Relaxed surfaces of CaCoN (P42/mmc)

Miller indices refer to the conventional cell with roughly a = 3.5 Å, c = 6.9 Å. A slab's termination, or an adsorbate's site, needn't be the most stable one. Unless it was free, the lattice is the bulk crystal's, which may come from another functional.

A (001) slab (8 Ca, 8 Co and 8 N atoms), relaxed in PBEsol:
24
Lattice="4.9317 0 0 0 4.9317 0 0 0 29.1224" pbc="T T F"
Ca 2.466 2.466 7.766
Co 2.466 0 9.272
N 3.688 1.244 9.292
Co 0 2.466 9.271
N 1.244 3.688 9.292
Ca 0 0 10.963
Ca 2.466 2.466 11.086
Co 2.466 0 12.798
N 1.226 1.226 12.797
Co 0 2.466 12.798
N 3.706 3.706 12.797
Ca 0 0 14.551
Ca 2.466 2.466 14.571
Co 2.466 0 16.325
N 3.692 1.24 16.325
Co 0 2.466 16.324
N 1.24 3.692 16.325
Ca 0 0 18.037
Ca 2.466 2.466 18.159
N 1.222 1.222 19.83
N 3.71 3.71 19.83
Co 2.466 0 19.851
Co 0 2.466 19.851
Ca 0 0 21.356

A (001) slab (8 Ca, 8 Co and 8 N atoms), relaxed in PBEsol with the first 12 atoms held:
24
Lattice="4.9317 0 0 0 4.9317 0 0 0 27.3596" pbc="T T F"
Ca 0 0 11.036
Ca 2.466 2.466 11.036
Co 2.466 0 12.798
N 1.233 1.233 12.798
Co 0 2.466 12.798
N 3.699 3.699 12.798
Ca 0 0 14.561
Ca 2.466 2.466 14.561
Co 2.466 0 16.324
N 3.699 1.233 16.324
Co 0 2.466 16.324
N 1.233 3.699 16.324
Ca 0 0 7.663
Ca 2.466 2.466 7.663
Co 2.466 0 9.196
N 3.699 1.233 9.246
Co 0 2.466 9.196
N 1.233 3.699 9.246
Ca 0 0 18.129
Ca 2.466 2.466 18.129
Co 2.466 0 19.798
N 1.233 1.233 19.778
Co 0 2.466 19.798
N 3.699 3.699 19.778

A (101) slab (32 Ca, 32 Co and 32 N atoms), relaxed in PBEsol:
96
Lattice="8.6047 0 0 2.9516 12.7521 0 0 0 27.5235" pbc="T T F"
Co 3.806 10.586 8.043
Co 4.81 8.508 8.078
Ca 10.254 8.341 8.336
N 5.701 10.194 8.27
Ca 4.437 1.954 8.403
Ca 3.093 5.131 8.385
Ca 8.739 11.547 8.369
Co 7.015 8.817 8.677
Co 5.615 12.002 8.698
N 2.275 0.948 8.908
N 8.047 7.407 8.885
Co 1.631 2.584 8.999
N 9.524 4.205 8.972
Co 8.831 5.832 8.974
N 3.801 7.399 9.018
N 10.925 10.577 8.987
N 6.413 0.914 9.083
N 5.067 4.109 9.117
Ca 0.047 0.117 9.729
Ca 7.268 3.2 9.658
Ca 5.928 6.326 9.772
Ca 4.279 9.552 10.325
Co 10.101 10.255 10.52
Co 3.01 7.003 10.562
Co 5.748 0.61 10.668
Co 4.378 3.837 10.699
Ca 8.72 7.665 11.318
Ca 2.923 1.282 11.352
Ca 1.517 4.461 11.37
Ca 7.255 10.858 11.428
N 0.785 0.336 12.139
Co 8.664 1.924 12.104
N 7.947 3.51 12.101
Co 7.256 5.11 12.13
N 2.281 6.701 12.122
N 9.423 9.898 12.093
N 5.033 0.319 12.238
N 6.579 6.719 12.181
N 3.653 3.523 12.26
Co 5.909 8.321 12.311
Co 4.466 11.514 12.313
N 5.203 9.923 12.402
Ca 10.175 12.119 12.848
Ca 5.807 2.567 12.958
Ca 4.423 5.771 12.995
Ca 2.95 8.905 13.058
Co 1.567 6.386 13.696
Co 8.752 9.589 13.694
Co 4.365 0.019 13.813
Co 2.945 3.222 13.81
Ca 1.562 0.704 14.448
Ca 8.694 3.837 14.512
Ca 7.31 7.042 14.548
Ca 5.893 10.242 14.659
N 10.865 12.438 15.104
Co 7.208 1.287 15.195
N 9.464 6.086 15.247
Co 2.998 10.847 15.193
N 6.538 2.889 15.325
N 8.084 9.289 15.269
N 2.231 2.907 15.384
Co 5.861 4.499 15.376
N 5.17 6.099 15.405
Co 4.453 7.685 15.402
N 3.728 9.273 15.367
N 6.646 12.463 15.414
Ca 2.995 5.148 16.136
Ca 8.814 11.503 16.078
Ca 4.397 1.944 16.188
Ca 10.194 8.326 16.154
Co 8.739 5.771 16.807
Co 7.37 8.998 16.839
Co 1.503 2.606 16.945
Co 5.967 12.105 16.986
Ca 0.234 0.056 17.181
Ca 7.189 3.282 17.735
Ca 5.849 6.408 17.848
Ca 4.466 9.492 17.777
N 8.05 5.5 18.389
N 6.704 8.694 18.424
N 0.712 2.21 18.488
Co 4.286 3.776 18.532
N 3.593 5.404 18.534
Co 2.882 7.025 18.507
N 5.143 11.784 18.519
N 5.07 2.202 18.621
N 2.238 8.661 18.598
Co 6.102 0.791 18.829
Co 10.454 10.358 18.809
Ca 1.419 4.477 19.122
Ca 8.68 7.654 19.103
Ca 7.33 10.814 19.138
Ca 2.863 1.267 19.17
N 10.368 12.167 19.236
Co 8.307 1.101 19.428
Co 3.658 11.775 19.463

A (102) slab (20 Ca, 20 Co and 20 N atoms, net moment 0.7 μB), relaxed in PBEsol:
60
Lattice="6.9745 0 0 0 9.9178 0 0 0 27.4165" pbc="T T F"
N 1.744 7.643 7.883
Ca 0.09 9.006 8.571
Ca 3.397 9.006 8.571
N 0.001 1.545 8.731
N 3.487 1.545 8.731
Co 5.231 1.542 8.756
Co 1.744 1.577 8.796
Ca 0.003 3.967 8.751
Ca 3.484 3.967 8.751
Co 1.744 6.316 8.857
Co 5.231 6.696 9.48
N 1.744 5.016 10.012
N 5.231 5.04 9.996
Co 5.231 8.569 10.84
N 0 8.765 11.072
Co 1.744 8.814 11.139
N 3.488 8.765 11.072
Ca 3.489 1.354 11.2
Ca 6.972 1.354 11.2
Co 1.744 3.773 11.23
Co 5.231 3.81 11.242
Ca 0.09 6.276 11.307
Ca 3.397 6.276 11.307
N 1.744 2.569 12.489
N 5.231 2.581 12.494
Ca 0.011 8.788 13.642
Ca 3.476 8.788 13.642
Co 1.744 1.335 13.708
Co 5.231 1.335 13.708
Co 1.744 6.294 13.708
N 3.49 6.294 13.708
Co 5.231 6.294 13.708
N 6.972 6.294 13.708
Ca 0.011 3.799 13.774
Ca 3.476 3.799 13.774
N 1.744 0.1 14.928
N 5.231 0.088 14.923
Ca 0.09 6.311 16.11
Ca 3.397 6.311 16.11
Ca 3.489 1.315 16.217
Ca 6.972 1.315 16.217
Co 1.744 8.815 16.187
Co 5.231 8.778 16.175
N 0 3.822 16.344
Co 1.744 3.774 16.277
N 3.488 3.822 16.344
Co 5.231 4.018 16.577
N 5.231 7.547 17.421
N 1.744 7.571 17.404
Co 5.231 5.891 17.937
Co 1.744 1.092 18.62
Co 1.744 6.271 18.56
N 0.001 1.124 18.686
N 3.487 1.124 18.686
Co 5.231 1.127 18.66
Ca 0.003 8.621 18.665
Ca 3.484 8.621 18.665
Ca 0.09 3.582 18.846
Ca 3.397 3.582 18.846
N 1.744 4.944 19.533

A (104) slab (28 Ca, 28 Co and 28 N atoms, net moment 0.9 μB), relaxed in PBEsol:
84
Lattice="6.9745 0 0 0 15.6299 0 0 0 26.0326" pbc="T T F"
Ca 6.885 15.293 7.551
Ca 6.924 7.417 7.676
N 5.305 2.977 7.874
Co 2.606 1.086 8.151
Co 4.838 1.448 8.236
N 6.965 9.589 8.342
N 3.478 9.704 8.331
Co 1.756 9.633 8.369
Co 5.199 9.64 8.365
N 1.644 0.007 9.033
Ca 3.569 4.015 9.048
N 5.11 15.572 9.042
Ca 6.965 3.953 9.082
Ca 3.485 11.981 9.118
Ca 6.964 11.767 9.235
Co 1.754 6.306 9.744
N 3.486 6.327 9.781
Co 5.216 6.341 9.798
N 6.971 6.329 9.768
Co 1.519 14.129 9.868
Co 5.418 14.131 9.885
Ca 3.485 8.681 10.547
Ca 3.456 0.809 10.691
Ca 6.935 0.884 10.687
Ca 6.967 8.717 10.706
N 1.722 12.602 10.697
N 5.242 12.599 10.702
Co 1.746 3.233 11.368
N 3.484 3.223 11.39
Co 5.223 3.238 11.418
N 6.971 3.234 11.382
Co 1.813 11.031 11.463
Co 5.149 11.033 11.476
Ca 3.482 5.597 12.179
Ca 6.968 5.585 12.19
N 1.767 9.478 12.248
N 5.197 9.476 12.249
Ca 6.97 13.348 12.302
Ca 3.481 13.374 12.279
Co 1.722 0.103 13.016
N 3.468 0.103 13.016
Co 5.216 0.103 13.016
N 6.958 0.103 13.016
Co 1.737 7.918 13.016
Co 5.228 7.918 13.016
Ca 6.97 2.488 13.73
Ca 3.481 2.462 13.753
N 1.767 6.359 13.785
N 5.197 6.36 13.783
Ca 6.968 10.251 13.843
Ca 3.482 10.24 13.853
Co 1.813 4.805 14.57
Co 5.149 4.803 14.556
N 3.484 12.613 14.643
Co 5.223 12.599 14.614
Co 1.746 12.604 14.665
N 6.971 12.603 14.651
N 1.722 3.234 15.336
N 5.242 3.237 15.33
Ca 6.967 7.119 15.327
Ca 3.456 15.027 15.342
Ca 6.935 14.953 15.346
Ca 3.485 7.156 15.486
Co 5.418 1.706 16.147
Co 1.519 1.708 16.164
Co 5.216 9.496 16.235
Co 1.754 9.531 16.289
N 3.486 9.509 16.252
N 6.971 9.507 16.265
Ca 6.964 4.07 16.798
Ca 3.485 3.856 16.915
N 1.644 0.199 16.999
N 5.11 0.264 16.99
Ca 3.569 11.821 16.984
Ca 6.965 11.883 16.951
N 3.478 6.132 17.701
Co 1.756 6.203 17.663
Co 5.199 6.197 17.667
N 6.965 6.248 17.691
Co 4.838 14.388 17.796
Co 2.606 14.75 17.881
N 5.305 12.86 18.158
Ca 6.924 8.419 18.356
Ca 6.885 0.544 18.482
